Relaxed structures: CaNi2P4

Films of CaNi2P4 with (010) faces were cut to different thicknesses. Each has the bulk's composition, and bare surfaces. Indices refer to the conventional cell of the ordered crystal (Fddd). The in-plane lattice was held at the bulk's, and all atoms relaxed.

CaNi2P4 (Fddd), relaxed in PBEsol:
{"group": "Fddd", "origin": 2, "cell": {"a": 5.1, "b": 9.186, "c": 19.019}, "sites": [["Ca", "8b", 0.125, 0.125, 0.625], ["Ni", "16g", 0.125, 0.125, 0.0041], ["P", "32h", 0.0645, 0.3167, 0.0695]]}

CaNi2P4 (Fddd), relaxed in r2SCAN+rVV10:
{"group": "Fddd", "origin": 2, "cell": {"a": 5.119, "b": 9.223, "c": 18.982}, "sites": [["Ca", "8b", 0.125, 0.125, 0.625], ["Ni", "16g", 0.125, 0.125, 0.0042], ["P", "32h", 0.0638, 0.317, 0.0693]]}

The (010) surface of CaNi2P4 (Fddd), 4.6 Å film, relaxed in r2SCAN:
14
Lattice="9.8502 -0.0159 0 -1.3293 4.9577 0 0 0 16.367" pbc="T T F"
P 8.738 -0.013 6.34
P -0.217 4.955 6.34
Ca 4.925 -0.008 7.323
Ni 1.924 1.685 7.316
Ni 6.597 3.257 7.316
P 8.226 1.882 7.4
P 0.295 3.06 7.4
Ca 0 0 9.044
P 3.301 1.889 8.967
P 5.22 3.052 8.967
Ni 6.849 1.677 9.051
Ni 1.672 3.265 9.051
P 3.813 -0.005 10.026
P 4.708 4.947 10.026

The (010) surface of CaNi2P4 (Fddd), 4.6 Å film, relaxed in PBEsol:
14
Lattice="9.8451 0 0 -1.3207 4.9256 0 0 0 16.367" pbc="T T F"
P 1.111 0 6.334
P 8.734 0 6.334
Ca 4.923 0 7.346
Ni 1.935 1.669 7.321
Ni 6.59 3.257 7.321
P 8.223 1.888 7.394
P 0.301 3.037 7.394
Ca 0 0 9.021
Ni 6.857 1.669 9.046
P 3.301 1.888 8.973
P 5.223 3.037 8.973
Ni 1.667 3.257 9.046
P 3.811 0 10.033
P 6.034 0 10.033

The (010) surface of CaNi2P4 (Fddd), 4.6 Å film, relaxed in r2SCAN+rVV10:
14
Lattice="9.8307 -0.0141 0 -1.3258 4.9446 0 0 0 16.367" pbc="T T F"
P 1.113 -0.001 6.339
P 8.718 -0.013 6.339
Ca 4.915 -0.007 7.32
Ni 1.927 1.683 7.314
Ni 6.578 3.247 7.314
P 8.208 1.878 7.396
P 0.296 3.053 7.396
Ca 0 0 9.047
P 3.293 1.885 8.971
P 5.212 3.045 8.971
Ni 6.843 1.676 9.052
Ni 1.662 3.254 9.052
P 3.803 -0.006 10.028
P 6.028 -0.008 10.028

The (010) surface of CaNi2P4 (Fddd), 6.9 Å film, relaxed in r2SCAN:
21
Lattice="9.8502 -0.0159 0 -1.3293 4.9577 0 0 0 18.6634" pbc="T T F"
P 8.75 -0.005 6.445
P -0.229 4.947 6.445
Ca 4.925 -0.008 7.246
Ni 1.91 1.756 7.252
Ni 6.611 3.185 7.252
P 8.246 1.881 7.443
P 0.275 3.061 7.443
P 3.317 1.894 8.776
P 5.204 3.047 8.776
Ca 0 0 9.332
Ni 6.992 1.875 9.332
Ni 1.529 3.067 9.332
P 3.82 0.019 9.888
P 4.701 4.923 9.888
P 0.44 2.445 11.221
P 8.081 2.497 11.221
Ni 7.318 0.55 11.412
Ca 4.26 2.471 11.417
Ni 1.203 4.392 11.412
P 0.947 0.559 12.218
P 7.574 4.382 12.218

The (010) surface of CaNi2P4 (Fddd), 6.9 Å film, relaxed in PBEsol:
21
Lattice="9.8451 0 0 -1.3207 4.9256 0 0 0 18.6634" pbc="T T F"
P 8.746 0.007 6.446
P -0.221 4.918 6.446
Ca 4.923 0 7.27
Ni 1.917 1.746 7.253
Ni 6.607 3.179 7.253
P 8.246 1.883 7.46
P 0.278 3.042 7.46
P 3.318 1.892 8.779
P 5.207 3.033 8.779
Ca 0 0 9.332
Ni 6.994 1.875 9.332
Ni 1.53 3.05 9.332
P 3.819 0.021 9.884
P 4.705 4.904 9.884
P 0.442 2.431 11.204
P 8.082 2.495 11.204
Ni 7.312 0.553 11.411
Ca 4.262 2.463 11.393
Ni 1.213 4.373 11.411
P 0.948 0.556 12.218
P 7.576 4.369 12.218

The (010) surface of CaNi2P4 (Fddd), 6.9 Å film, relaxed in r2SCAN+rVV10:
21
Lattice="9.8307 -0.0141 0 -1.3258 4.9446 0 0 0 18.6634" pbc="T T F"
P 8.73 -0.005 6.443
P -0.225 4.935 6.443
Ca 4.915 -0.007 7.241
Ni 1.909 1.753 7.254
Ni 6.596 3.177 7.254
P 8.23 1.875 7.448
P 0.275 3.055 7.448
P 3.311 1.89 8.779
P 5.194 3.04 8.779
Ca 0 0 9.332
Ni 6.98 1.872 9.332
Ni 1.524 3.059 9.332
P 3.812 0.02 9.884
P 4.693 4.911 9.884
P 0.44 2.437 11.215
P 8.065 2.494 11.215
Ni 7.301 0.549 11.41
Ca 4.252 2.465 11.422
Ni 1.204 4.381 11.41
P 0.948 0.559 12.221
P 7.557 4.372 12.221

The (010) surface of CaNi2P4 (Fddd), 9.2 Å film, relaxed in r2SCAN:
28
Lattice="9.8502 -0.0159 0 -1.3293 4.9577 0 0 0 20.9599" pbc="T T F"
P 8.729 -0.001 6.365
P -0.208 4.943 6.365
Ni 1.934 1.732 7.249
Ni 6.587 3.21 7.249
Ca 4.925 -0.008 7.279
P 8.233 1.873 7.396
P 0.288 3.069 7.396
P 3.32 1.882 8.849
P 5.201 3.06 8.849
Ca 0 0 9.205
Ni 6.972 1.827 9.246
Ni 1.549 3.115 9.246
P 3.825 0.009 9.956
P 4.696 4.933 9.956
P 0.435 2.462 11.004
P 8.086 2.48 11.004
Ni 7.139 0.628 11.714
Ni 1.382 4.314 11.714
Ca 4.26 2.471 11.755
P 0.941 0.589 12.111
P 7.58 4.353 12.111
P 5.878 0.582 13.564
P 2.643 4.359 13.564
Ni 2.326 0.739 13.71
Ca -0.665 2.479 13.681
Ni 6.195 4.203 13.71
P 3.139 2.486 14.595
P 5.382 2.456 14.595

The (010) surface of CaNi2P4 (Fddd), 9.2 Å film, relaxed in PBEsol:
28
Lattice="9.8451 0 0 -1.3207 4.9256 0 0 0 20.9599" pbc="T T F"
P 8.727 0.007 6.383
P -0.203 4.919 6.383
Ca 4.923 0 7.312
Ni 1.942 1.724 7.268
Ni 6.583 3.202 7.268
P 8.233 1.876 7.415
P 0.292 3.049 7.415
P 3.321 1.883 8.865
P 5.204 3.042 8.865
Ca 0 0 9.208
Ni 6.974 1.813 9.256
Ni 1.55 3.112 9.256
P 3.826 0.017 9.966
P 4.698 4.908 9.966
P 0.436 2.446 10.994
P 8.088 2.48 10.994
Ni 7.133 0.649 11.704
Ni 1.391 4.276 11.704
Ca 4.262 2.463 11.752
P 0.942 0.58 12.095
P 7.583 4.346 12.095
P 5.875 0.587 13.545
P 2.65 4.339 13.545
Ca -0.66 2.463 13.648
Ni 2.321 0.739 13.692
Ni 6.204 4.187 13.692
P 3.144 2.469 14.577
P 5.38 2.456 14.577

The (010) surface of CaNi2P4 (Fddd), 9.2 Å film, relaxed in r2SCAN+rVV10:
28
Lattice="9.8307 -0.0141 0 -1.3258 4.9446 0 0 0 20.9599" pbc="T T F"
P 8.709 -0.001 6.368
P -0.204 4.932 6.368
Ca 4.915 -0.007 7.276
Ni 1.934 1.73 7.256
Ni 6.57 3.2 7.256
P 8.217 1.868 7.404
P 0.288 3.063 7.404
P 3.313 1.878 8.856
P 5.192 3.052 8.856
Ca 0 0 9.207
Ni 6.96 1.822 9.25
Ni 1.545 3.109 9.25
P 3.818 0.011 9.957
P 4.687 4.92 9.957
P 0.435 2.454 11.003
P 8.07 2.476 11.003
Ni 7.123 0.63 11.71
Ni 1.382 4.301 11.71
Ca 4.252 2.465 11.753
P 0.94 0.587 12.104
P 7.565 4.344 12.104
P 5.867 0.584 13.556
P 2.638 4.347 13.556
Ni 2.318 0.735 13.704
Ca -0.663 2.472 13.684
Ni 6.187 4.195 13.704
P 3.131 2.478 14.592
P 5.374 2.453 14.592

The (010) surface of CaNi2P4 (Fddd), 11.5 Å film, relaxed in r2SCAN:
35
Lattice="9.8502 -0.0159 0 -1.3293 4.9577 0 0 0 23.2564" pbc="T T F"
P 8.74 -0.01 6.406
P -0.22 4.951 6.406
Ca 4.925 -0.008 7.238
Ni 1.927 1.748 7.245
Ni 6.594 3.194 7.245
P 8.243 1.877 7.405
P 0.278 3.065 7.405
P 3.319 1.893 8.817
P 5.202 3.048 8.817
Ca 0 0 9.252
Ni 6.989 1.836 9.269
Ni 1.532 3.106 9.269
P 3.823 0.019 9.905
P 4.698 4.923 9.905
P 0.433 2.443 11.071
P 8.088 2.499 11.071
Ni 7.181 0.597 11.628
Ca 4.26 2.471 11.628
Ni 1.34 4.345 11.628
P 0.933 0.58 12.186
P 7.588 4.361 12.186
P 5.866 0.567 13.352
P 2.655 4.375 13.352
Ni 2.216 0.556 13.987
Ca -0.665 2.479 14.004
Ni 6.305 4.386 13.987
P 5.364 2.442 14.44
P 3.157 2.5 14.44
P 8.741 0.02 15.851
P -0.22 4.922 15.851
Ca 4.925 -0.008 16.019
Ni 1.879 1.929 16.011
Ni 6.642 3.013 16.011
P 8.228 1.902 16.85
P 0.293 3.04 16.85

The (010) surface of CaNi2P4 (Fddd), 11.5 Å film, relaxed in PBEsol:
35
Lattice="9.8451 0 0 -1.3207 4.9256 0 0 0 23.2564" pbc="T T F"
P 1.107 0.001 6.433
P 7.417 4.925 6.433
Ca 4.923 0 7.277
Ni 1.936 1.741 7.267
Ni 6.588 3.184 7.267
P 8.242 1.88 7.434
P 0.282 3.045 7.434
P 3.32 1.895 8.839
P 5.204 3.031 8.839
Ca 0 0 9.267
Ni 6.992 1.827 9.288
Ni 1.532 3.099 9.288
P 3.824 0.026 9.922
P 4.7 4.9 9.922
P 0.434 2.429 11.07
P 8.09 2.496 11.07
Ni 7.184 0.606 11.628
Ca 4.262 2.463 11.628
Ni 1.341 4.319 11.628
P 0.931 0.577 12.186
P 7.594 4.349 12.186
P 5.861 0.572 13.335
P 2.664 4.354 13.335
Ni 2.217 0.547 13.968
Ca -0.66 2.463 13.99
Ni 6.308 4.379 13.968
P 5.362 2.442 14.417
P 3.162 2.483 14.417
P 8.738 0.033 15.822
P -0.213 4.893 15.822
Ca 4.923 0 15.979
Ni 1.888 1.924 15.99
Ni 6.637 3.002 15.99
P 8.226 1.909 16.824
P 0.299 3.016 16.824

The (010) surface of CaNi2P4 (Fddd), 11.5 Å film, relaxed in r2SCAN+rVV10:
35
Lattice="9.8307 -0.0141 0 -1.3258 4.9446 0 0 0 23.2564" pbc="T T F"
P 8.72 -0.01 6.412
P -0.215 4.94 6.412
Ca 4.915 -0.007 7.238
Ni 1.927 1.747 7.253
Ni 6.577 3.184 7.253
P 8.227 1.871 7.417
P 0.278 3.059 7.417
P 3.312 1.889 8.827
P 5.193 3.041 8.827
Ca 0 0 9.259
Ni 6.977 1.832 9.277
Ni 1.528 3.099 9.277
P 3.815 0.02 9.91
P 4.689 4.91 9.91
P 0.433 2.436 11.073
P 8.072 2.494 11.073
Ni 7.167 0.597 11.628
Ca 4.252 2.465 11.628
Ni 1.338 4.334 11.628
P 0.931 0.579 12.184
P 7.574 4.351 12.184
P 5.854 0.567 13.347
P 2.651 4.364 13.347
Ni 2.21 0.554 13.979
Ca -0.663 2.472 13.998
Ni 6.295 4.377 13.979
P 5.355 2.437 14.43
P 3.15 2.493 14.43
P 8.722 0.023 15.839
P -0.217 4.907 15.839
Ca 4.915 -0.007 16.018
Ni 1.88 1.924 16.003
Ni 6.625 3.007 16.003
P 8.209 1.899 16.845
P 0.296 3.032 16.845
